Relaxed structures from a DFT study of the asymmetric 48.9° grain boundary (1 -4 0)/(-10 -2 7) (Σ51) in CsCl-type NiAl

They can include metastable forms and reference structures, such as a clean host or a free molecule. Learned potentials proposed many of the starting structures, and made any amorphous part.

A form of the boundary (129 Al and 129 Ni atoms), relaxed in r2SCAN:
258
Lattice="8.5913 0 -0.0026 0 11.8076 -0.0115 3.2986 4.6041 30.6512" pbc="T T T"
Ni 1.426 5.893 0.019
Ni 4.296 5.904 0
Al 2.856 1.403 0.365
Al 5.732 1.395 0.362
Al 8.592 1.397 0.366
Ni 1.426 8.665 0.645
Ni 4.296 8.661 0.68
Ni 7.167 8.659 0.664
Al 2.864 4.171 1.065
Al 5.728 4.187 1.065
Al 8.589 4.182 1.079
Ni 4.296 11.449 1.355
Ni 7.166 11.438 1.394
Ni 1.424 11.454 1.378
Al 2.863 6.941 1.729
Al 5.734 6.943 1.735
Al 8.592 6.94 1.748
Ni 1.43 2.428 2.141
Ni 4.305 2.445 2.104
Ni 7.147 2.446 2.112
Al 2.851 9.706 2.398
Al 5.742 9.692 2.398
Al 8.595 9.69 2.405
Ni 1.452 5.217 2.821
Ni 4.297 5.233 2.802
Ni 7.14 5.229 2.824
Al 2.877 0.689 3.108
Al 5.711 0.687 3.109
Al 8.583 0.688 3.12
Ni 1.464 7.973 3.472
Ni 4.285 7.976 3.475
Ni 7.154 7.951 3.513
Al 2.895 3.468 3.836
Al 8.571 3.499 3.844
Al 5.713 3.497 3.86
Ni 1.422 10.748 4.136
Ni 4.3 10.722 4.069
Ni 7.17 10.736 4.136
Al 8.612 6.243 4.547
Al 2.872 6.278 4.57
Al 5.705 6.251 4.572
Ni 1.439 1.72 4.834
Ni 7.114 1.757 4.803
Ni 4.3 1.767 4.911
Al 5.691 9.04 5.2
Al 8.65 8.983 5.165
Al 2.889 9.022 5.257
Ni 1.519 4.5 5.502
Ni 4.304 4.503 5.642
Ni 7.047 4.531 5.664
Al 2.905 11.72 5.783
Al 5.699 11.786 5.82
Al 8.486 11.813 5.914
Ni 7.172 7.306 6.228
Ni 4.3 7.31 6.297
Ni 1.439 7.379 6.418
Al 8.603 2.803 6.509
Al 5.755 2.682 6.794
Al 2.845 2.782 6.751
Ni 7.265 9.995 6.758
Ni 1.451 10.051 6.914
Ni 4.205 10.105 7.147
Al 8.66 5.492 7.181
Al 2.849 5.564 7.317
Ni 1.45 12.704 7.298
Ni 4.181 12.734 7.548
Al 5.504 5.491 7.618
Al 5.834 8.506 7.877
Ni 7.289 3.911 8.326
Al 8.701 8.589 8.336
Al 2.996 8.211 8.362
Al 6.166 11.392 8.351
Ni 4.303 3.455 8.689
Ni 7.245 6.656 8.659
Ni 8.585 11.089 8.714
Al 8.315 1.69 8.799
Al 2.562 11.006 8.903
Ni 1.223 6.488 8.964
Al 1.797 3.965 9.195
Ni 2.244 1.624 9.341
Ni 3.553 5.843 9.597
Ni 4.734 9.965 9.742
Al 4.519 12.837 9.863
Ni 5.868 5.23 10.126
Al 5.385 7.581 10.157
Al 6.378 2.929 10.275
Al 7.282 9.904 10.405
Al 8.273 5.171 10.505
Ni 6.925 12.336 10.456
Ni 7.998 7.615 10.671
Ni 1.197 9.611 10.72
Ni 8.893 2.78 10.858
Al 9.316 12.059 10.873
Al 1.771 7.176 11.131
Ni 2.051 4.787 11.425
Ni 3.05 11.607 11.369
Al 2.644 2.332 11.487
Al 3.517 9.186 11.617
Al 4.467 4.343 11.776
Ni 4.038 6.734 11.924
Al 5.411 11.242 12.026
Ni 5.062 1.87 12.054
Ni 5.934 8.842 12.17
Al 6.46 6.409 12.305
Ni 6.942 4.025 12.406
Ni 7.815 10.986 12.635
Al 7.423 13.417 12.575
Al 8.362 8.576 12.743
Ni 8.828 6.134 12.882
Al 9.293 3.701 13.078
Al 1.638 10.609 13.13
Ni 9.767 13.038 13.137
Ni 2.14 8.184 13.358
Ni 3.122 3.335 13.607
Al 2.605 5.761 13.581
Al 3.549 12.669 13.676
Ni 4.009 10.256 13.8
Al 4.516 7.831 13.994
Ni 5.017 5.39 14.092
Al 5.492 2.988 14.174
Ni 5.922 12.343 14.292
Al 6.399 9.915 14.378
Ni 6.917 7.491 14.489
Al 7.399 5.079 14.64
Ni 7.859 2.647 14.774
Al 8.314 12.009 14.841
Ni 8.819 9.591 14.863
Al 9.289 7.159 15.104
Ni 9.767 4.734 15.276
Al 10.236 14.095 15.314
Ni 2.114 11.648 15.38
Al 2.592 9.223 15.553
Al 3.566 4.372 15.816
Ni 3.062 6.791 15.793
Ni 4.021 13.735 15.883
Al 4.482 11.303 16.016
Ni 4.964 8.891 16.167
Al 5.482 6.467 16.279
Ni 5.959 4.039 16.365
Al 6.389 13.394 16.483
Ni 6.863 10.992 16.565
Al 7.364 8.551 16.663
Ni 7.872 6.126 16.856
Al 8.332 3.712 16.98
Al 9.276 10.62 17.076
Ni 8.759 13.047 17.05
Ni 9.741 8.198 17.299
Ni 2.113 3.344 17.52
Al 10.243 5.772 17.527
Al 2.588 12.681 17.579
Ni 3.053 10.248 17.775
Al 3.518 7.806 17.913
Ni 4.066 5.396 18.022
Al 4.458 2.965 18.082
Ni 4.939 12.357 18.251
Al 5.42 9.973 18.351
Ni 5.947 7.54 18.486
Al 6.469 5.14 18.63
Ni 6.818 14.511 18.602
Ni 7.843 9.647 18.733
Al 7.414 12.039 18.88
Al 8.363 7.195 19.04
Ni 9.829 11.595 19.232
Al 9.236 14.05 19.17
Ni 8.831 4.775 19.288
Al 10.109 9.206 19.525
Al 2.564 4.323 19.784
Ni 2.988 13.601 19.798
Ni 10.684 6.771 19.937
Ni 3.883 8.767 19.985
Ni 4.955 4.046 20.201
Al 3.607 11.211 20.151
Al 4.598 6.477 20.251
Al 5.503 13.453 20.381
Al 6.496 8.801 20.499
Ni 6.013 11.152 20.53
Al 7.361 3.545 20.794
Ni 7.147 6.417 20.914
Ni 8.327 10.539 21.06
Ni 9.636 14.758 21.316
Al 10.083 12.417 21.462
Ni 10.657 9.893 21.693
Al 9.319 5.375 21.754
Ni 3.295 5.293 21.943
Al 3.566 14.692 21.858
Ni 4.636 9.726 21.998
Ni 7.578 12.926 21.968
Al 5.715 4.99 22.305
Al 3.18 7.793 22.321
Al 8.885 8.171 22.295
Ni 4.592 12.47 22.33
Al 6.047 7.876 22.779
Al 6.376 10.891 23.039
Ni 7.699 3.648 23.109
Al 9.032 10.817 23.34
Ni 10.43 3.677 23.359
Ni 7.675 6.277 23.51
Al 3.221 10.89 23.476
Ni 10.429 6.33 23.743
Ni 4.615 6.386 23.899
Al 9.035 13.6 23.906
Al 6.126 13.699 23.863
Al 3.278 13.579 24.148
Ni 10.441 9.003 24.239
Ni 4.709 9.076 24.428
Ni 7.581 9.072 24.36
Al 3.395 4.569 24.743
Al 6.182 4.596 24.837
Al 8.975 4.662 24.874
Ni 4.834 11.851 24.992
Ni 7.577 11.879 25.015
Ni 10.361 11.882 25.154
Al 8.991 7.359 25.399
Al 6.19 7.342 25.457
Al 3.23 7.399 25.492
Ni 7.581 14.615 25.745
Ni 10.441 14.661 25.822
Ni 4.766 14.624 25.853
Al 3.269 10.139 26.11
Al 6.175 10.131 26.085
Al 9.009 10.104 26.086
Ni 4.711 5.646 26.521
Ni 10.458 5.634 26.521
Ni 7.58 5.66 26.588
Al 3.31 12.883 26.813
Al 6.168 12.885 26.797
Al 8.985 12.914 26.821
Ni 4.726 8.431 27.144
Ni 7.596 8.406 27.182
Ni 10.416 8.409 27.185
Al 3.297 15.694 27.536
Al 6.169 15.695 27.548
Al 9.003 15.693 27.549
Ni 4.741 11.153 27.833
Ni 10.429 11.165 27.836
Ni 7.584 11.149 27.855
Al 3.285 6.691 28.251
Al 6.139 6.689 28.259
Al 9.029 6.676 28.259
Ni 4.734 13.936 28.545
Ni 10.451 13.953 28.516
Ni 7.575 13.937 28.552
Al 3.289 9.442 28.909
Al 6.147 9.438 28.921
Al 9.018 9.44 28.927
Ni 4.715 4.944 29.263
Ni 7.584 4.932 29.302
Ni 10.456 4.928 29.279
Al 3.291 12.2 29.578
Al 6.153 12.195 29.592
Al 9.017 12.21 29.592
Ni 4.713 7.723 29.992
Ni 7.585 7.721 29.977
Ni 10.454 7.716 30.012
Al 3.288 14.985 30.291
Al 6.148 14.987 30.295
Al 9.024 14.979 30.292
Ni 10.454 10.489 30.637
